Relaxed structures from a DFT study of CpH adsorbed on Rh(211)

They can include metastable forms and reference structures, such as a clean host or a free molecule. Learned potentials proposed many of the starting structures, and made any amorphous part.

A slab (C5H6Rh72), relaxed in rev-vdW-DF2 with the first 36 atoms held:
83
Lattice="10.4379 0 0 -2.0876 10.227 0 0 0 25" pbc="T T F"
Rh 9.394 0.852 6
Rh 7.307 2.557 6
Rh 5.219 4.261 6
Rh 3.131 5.966 6
Rh 1.044 7.67 6
Rh -1.044 9.375 6
Rh 3.479 0 6.778
Rh 1.392 1.704 6.778
Rh -0.696 3.409 6.778
Rh 7.654 5.114 6.778
Rh 5.567 6.818 6.778
Rh 3.479 8.523 6.778
Rh 5.915 0.852 7.556
Rh 3.827 2.557 7.556
Rh 1.74 4.261 7.556
Rh -0.348 5.966 7.556
Rh 8.002 7.67 7.556
Rh 5.915 9.375 7.556
Rh 0 0 8.334
Rh 8.35 1.704 8.334
Rh 6.263 3.409 8.334
Rh 4.175 5.114 8.334
Rh 2.088 6.818 8.334
Rh 0 8.523 8.334
Rh 2.436 0.852 9.112
Rh 0.348 2.557 9.112
Rh 8.698 4.261 9.112
Rh 6.611 5.966 9.112
Rh 4.523 7.67 9.112
Rh 2.436 9.375 9.112
Rh 6.959 0 9.89
Rh 4.871 1.704 9.89
Rh 2.783 3.409 9.89
Rh 0.696 5.114 9.89
Rh -1.392 6.818 9.89
Rh 6.959 8.523 9.89
Rh 9.384 0.839 10.657
Rh 7.295 2.542 10.653
Rh 5.209 4.244 10.655
Rh 3.12 5.952 10.66
Rh 1.029 7.657 10.655
Rh -1.056 9.361 10.653
Rh 1.372 1.685 11.402
Rh 9.727 3.385 11.402
Rh 7.641 5.088 11.397
Rh 5.556 6.799 11.391
Rh 3.463 8.508 11.391
Rh 1.37 10.209 11.397
Rh 5.906 0.857 12.178
Rh 3.809 2.571 12.205
Rh 1.741 4.263 12.202
Rh -0.331 5.951 12.205
Rh 8.009 7.663 12.178
Rh 5.914 9.374 12.175
Rh 8.341 1.701 13.04
Rh 6.257 3.411 13.035
Rh 4.181 5.122 13.019
Rh 2.095 6.826 13.019
Rh 0.003 8.517 13.035
Rh 8.349 10.218 13.04
Rh 2.431 0.824 13.696
Rh 0.322 2.525 13.687
Rh 8.672 4.252 13.696
Rh 6.601 5.96 13.694
Rh 4.519 7.665 13.693
Rh 2.431 9.364 13.694
Rh 4.846 1.651 14.41
Rh 8.999 6.783 14.41
Rh 6.921 8.479 14.415
Rh 4.836 10.181 14.415
Rh 2.765 3.372 14.481
Rh 0.664 5.088 14.481
H 3.372 6.261 15.845
C 3.179 4.138 16.444
C 1.331 5.647 16.444
C 1.971 3.382 16.519
C 0.832 4.312 16.519
C 2.844 5.614 16.569
H 1.887 2.345 16.845
H 4.148 3.76 16.777
H -0.168 4.022 16.845
H 0.767 6.521 16.777
H 3.138 5.974 17.578

A slab (C5H6Rh72), relaxed in rev-vdW-DF2 with the first 36 atoms held:
83
Lattice="10.4379 0 0 -2.0876 10.227 0 0 0 25" pbc="T T F"
Rh 9.394 0.852 6
Rh 7.307 2.557 6
Rh 5.219 4.261 6
Rh 3.131 5.966 6
Rh 1.044 7.67 6
Rh -1.044 9.375 6
Rh 3.479 0 6.778
Rh 1.392 1.704 6.778
Rh -0.696 3.409 6.778
Rh 7.654 5.114 6.778
Rh 5.567 6.818 6.778
Rh 3.479 8.523 6.778
Rh 5.915 0.852 7.556
Rh 3.827 2.557 7.556
Rh 1.74 4.261 7.556
Rh -0.348 5.966 7.556
Rh 8.002 7.67 7.556
Rh 5.915 9.375 7.556
Rh 0 0 8.334
Rh 8.35 1.704 8.334
Rh 6.263 3.409 8.334
Rh 4.175 5.114 8.334
Rh 2.088 6.818 8.334
Rh 0 8.523 8.334
Rh 2.436 0.852 9.112
Rh 0.348 2.557 9.112
Rh 8.698 4.261 9.112
Rh 6.611 5.966 9.112
Rh 4.523 7.67 9.112
Rh 2.436 9.375 9.112
Rh 6.959 0 9.89
Rh 4.871 1.704 9.89
Rh 2.783 3.409 9.89
Rh 0.696 5.114 9.89
Rh -1.392 6.818 9.89
Rh 6.959 8.523 9.89
Rh 9.382 0.838 10.655
Rh 7.295 2.54 10.658
Rh 5.208 4.247 10.659
Rh 3.118 5.951 10.658
Rh 1.032 7.656 10.655
Rh -1.054 9.362 10.657
Rh 1.375 1.683 11.401
Rh 9.728 3.382 11.399
Rh 7.644 5.095 11.39
Rh 5.551 6.804 11.39
Rh 3.456 8.503 11.399
Rh 1.374 10.207 11.401
Rh 5.896 0.863 12.205
Rh 3.827 2.557 12.199
Rh 1.753 4.245 12.205
Rh -0.341 5.957 12.179
Rh 8.003 7.671 12.175
Rh 5.905 9.38 12.179
Rh 8.337 1.704 13.037
Rh 6.268 3.424 13.023
Rh 4.188 5.122 13.023
Rh 2.09 6.805 13.037
Rh -0.002 8.516 13.04
Rh 8.344 10.224 13.04
Rh 2.414 0.826 13.686
Rh 0.321 2.546 13.696
Rh 8.685 4.255 13.695
Rh 6.607 5.961 13.69
Rh 4.52 7.656 13.695
Rh 2.43 9.347 13.696
Rh 0.639 5.077 14.411
Rh 9.008 6.776 14.414
Rh 6.925 8.477 14.414
Rh 4.847 10.164 14.412
Rh 4.846 1.67 14.475
Rh 2.754 3.378 14.475
H 2.31 0.703 16.307
C 4.896 2.708 16.389
C 3.76 3.637 16.389
H 5.928 3.036 16.529
H 3.875 4.713 16.529
C 4.405 1.38 16.569
C 2.556 2.891 16.568
C 2.915 1.444 16.864
H 5.012 0.565 16.966
H 1.636 3.323 16.965
H 2.742 1.232 17.94

A slab (C5H6Rh72), relaxed in rev-vdW-DF2 with the first 36 atoms held:
83
Lattice="10.4379 0 0 -2.0876 10.227 0 0 0 25" pbc="T T F"
Rh 9.394 0.852 6
Rh 7.307 2.557 6
Rh 5.219 4.261 6
Rh 3.131 5.966 6
Rh 1.044 7.67 6
Rh -1.044 9.375 6
Rh 3.479 0 6.778
Rh 1.392 1.704 6.778
Rh -0.696 3.409 6.778
Rh 7.654 5.114 6.778
Rh 5.567 6.818 6.778
Rh 3.479 8.523 6.778
Rh 5.915 0.852 7.556
Rh 3.827 2.557 7.556
Rh 1.74 4.261 7.556
Rh -0.348 5.966 7.556
Rh 8.002 7.67 7.556
Rh 5.915 9.375 7.556
Rh 0 0 8.334
Rh 8.35 1.704 8.334
Rh 6.263 3.409 8.334
Rh 4.175 5.114 8.334
Rh 2.088 6.818 8.334
Rh 0 8.523 8.334
Rh 2.436 0.852 9.112
Rh 0.348 2.557 9.112
Rh 8.698 4.261 9.112
Rh 6.611 5.966 9.112
Rh 4.523 7.67 9.112
Rh 2.436 9.375 9.112
Rh 6.959 0 9.89
Rh 4.871 1.704 9.89
Rh 2.783 3.409 9.89
Rh 0.696 5.114 9.89
Rh -1.392 6.818 9.89
Rh 6.959 8.523 9.89
Rh 9.387 0.843 10.657
Rh 7.298 2.543 10.659
Rh 5.208 4.245 10.658
Rh 3.124 5.955 10.66
Rh 1.032 7.656 10.66
Rh -1.056 9.365 10.661
Rh 1.364 1.693 11.424
Rh 9.732 3.384 11.408
Rh 7.643 5.085 11.396
Rh 5.553 6.797 11.393
Rh 3.466 8.505 11.389
Rh 1.364 10.211 11.402
Rh 5.908 0.855 12.181
Rh 3.806 2.57 12.2
Rh 1.74 4.252 12.187
Rh -0.333 5.946 12.189
Rh 8.008 7.662 12.175
Rh 5.918 9.375 12.175
Rh 8.349 1.702 13.04
Rh 6.252 3.41 13.034
Rh 4.177 5.126 13.033
Rh 2.096 6.811 13.033
Rh 0.003 8.506 13.04
Rh 8.343 10.222 13.034
Rh 2.441 0.821 13.691
Rh 8.666 4.26 13.681
Rh 6.602 5.959 13.696
Rh 4.521 7.663 13.694
Rh 2.436 9.353 13.693
Rh 0.323 2.531 13.811
Rh 4.868 1.637 14.409
Rh 8.998 6.787 14.41
Rh 6.926 8.479 14.414
Rh 4.843 10.176 14.415
Rh 2.816 3.366 14.474
Rh 0.647 5.068 14.456
C 0.181 2.517 15.943
H 1.597 0.786 15.971
H 9.616 2.14 16.172
C 0.46 3.947 16.244
C 1.37 1.732 16.505
C 2.493 2.755 16.482
C 1.898 4.063 16.477
H -0.266 4.568 16.784
H 2.38 4.957 16.874
H 3.435 2.563 17.003
H 1.153 1.438 17.557
